Tetragonal CaSn3Se2S2 from first principles

This crystal was built from CaSn3Se4 (Pm-3m; itself a randomly generated crystal) by replacing 50% of the Se by S in an ordered pattern.

The geometry is from PBEsol (our DFT code, 420 eV cutoff) under symmetry constraints. Values from the machine-learned potential MACE-MPA-0+D3(BJ), r2SCAN (our DFT code) and PBE (VASP) follow a separate relaxation.

Computing times, on virtual CPUs of a shared Intel Xeon (Granite Rapids) server
Method | k-points | One run
PBEsol (our DFT code) | 5×5×5 | 18 s on 1 CPU
PBE (VASP) | 5×5×5 | not given
r2SCAN (our DFT code) | 5×5×5 | 27 s on 1 CPU
HSE03 (our DFT code) | 3×3×3 | 88 s on 2 CPUs
MACE-MPA-0+D3(BJ) | n/a | under 1 s on 1 CPU
One run is the wall time to compute the 8-atom cell from scratch, at fixed geometry with those k-points, plus any analysis of its bands, orbitals and charges, which differs between methods.

The formation energy's elemental references include the S8 molecule.

{"space_group": "P4/mmm (No. 123)", "abc_angstrom": [5.833, 5.833, 5.838], "angles": [90, 90, 90], "sites": [["Ca", "1d", 0.5, 0.5, 0.5], ["S", "1a", 0, 0, 0], ["S", "1c", 0.5, 0.5, 0], ["Se", "2e", 0, 0.5, 0.5], ["Sn", "2f", 0, 0.5, 0], ["Sn", "1b", 0, 0, 0.5]]}

Ca has 2 S at 2.92 and 4 Se at 2.92 Å.

Property | PBEsol | MACE-MPA-0+D3(BJ) | r2SCAN | PBE
Formation energy (eV/atom) | −0.864 | −0.929 | −0.894 | −0.833
Volume per atom (Å³) | 24.83 | 25.29 | 25.68 | 26.05
Bulk modulus (GPa) | 58 | 56 | 56 | 52
Shear modulus (GPa) | 30 | 21 | 31 | 29

It has no band gap in PBEsol.

At 0 K, PBEsol finds it unstable, with imaginary vibration at the zone centre (down to 54i cm⁻¹).